Relaxed structures from a DFT study of the gas-phase oxidative addition Ru(CH2CHCHCH2)(CO)2 + H2 → RuH2(CH2CHCHCH2)(CO)2

They can include metastable forms and fragments. Learned potentials proposed many of the starting structures.

A free molecule (6 C, 6 H, 2 O and 1 Ru atoms, singlet), relaxed in ωB97X-D3(BJ):
15
pbc="F F F"
Ru 0.085 0.85 0.211
C 0.314 -0.724 -1.12
H -0.653 -1.18 -1.365
H 0.953 -0.596 -2
C 0.976 -1.108 0.117
H 2.049 -1.304 0.185
C 0.183 -1.059 1.287
H 0.69 -1.12 2.257
C -1.183 -0.65 1.224
H -1.691 -0.463 2.174
H -1.835 -1.036 0.434
C -1.363 1.843 -0.509
O -2.258 2.305 -1.055
C 1.449 1.837 -0.65
O 2.285 2.407 -1.19

A free molecule (6 C, 8 H, 2 O and 1 Ru atoms, singlet), relaxed in ωB97X-D3(BJ):
17
pbc="F F F"
Ru -0.6 -0.141 -0.36
C 0.149 1.283 1.391
H 0.059 0.632 2.262
H -0.294 2.279 1.475
C 1.087 1.029 0.4
H 1.377 1.798 -0.319
C 1.507 -0.359 0.201
H 1.629 -1.008 1.074
C 1.486 -0.896 -1.077
H 1.63 -1.97 -1.21
H 1.623 -0.269 -1.959
C -2.294 0.662 -0.554
O -3.302 1.176 -0.705
C -1.095 -1.535 0.918
O -1.44 -2.385 1.598
H -0.354 0.824 -1.647
H -1.168 -1.12 -1.489

An intermediate (6 C, 8 H, 2 O and 1 Ru atoms, singlet), relaxed in ωB97X-D3(BJ):
17
pbc="F F F"
Ru -0.084 0.678 0.02
C 0.784 -0.923 -1.103
H 0.01 -1.58 -1.513
H 1.595 -0.719 -1.808
C 1.154 -1.074 0.286
H 2.189 -1.017 0.635
C 0.089 -1.134 1.22
H 0.31 -1.091 2.291
C -1.252 -1.038 0.719
H -2.047 -0.915 1.46
H -1.543 -1.639 -0.148
C -1.35 1.207 -1.316
O -2.099 1.442 -2.146
C 1.303 1.9 -0.456
O 2.148 2.609 -0.762
H -0.97 1.747 1.094
H -0.237 1.547 1.529
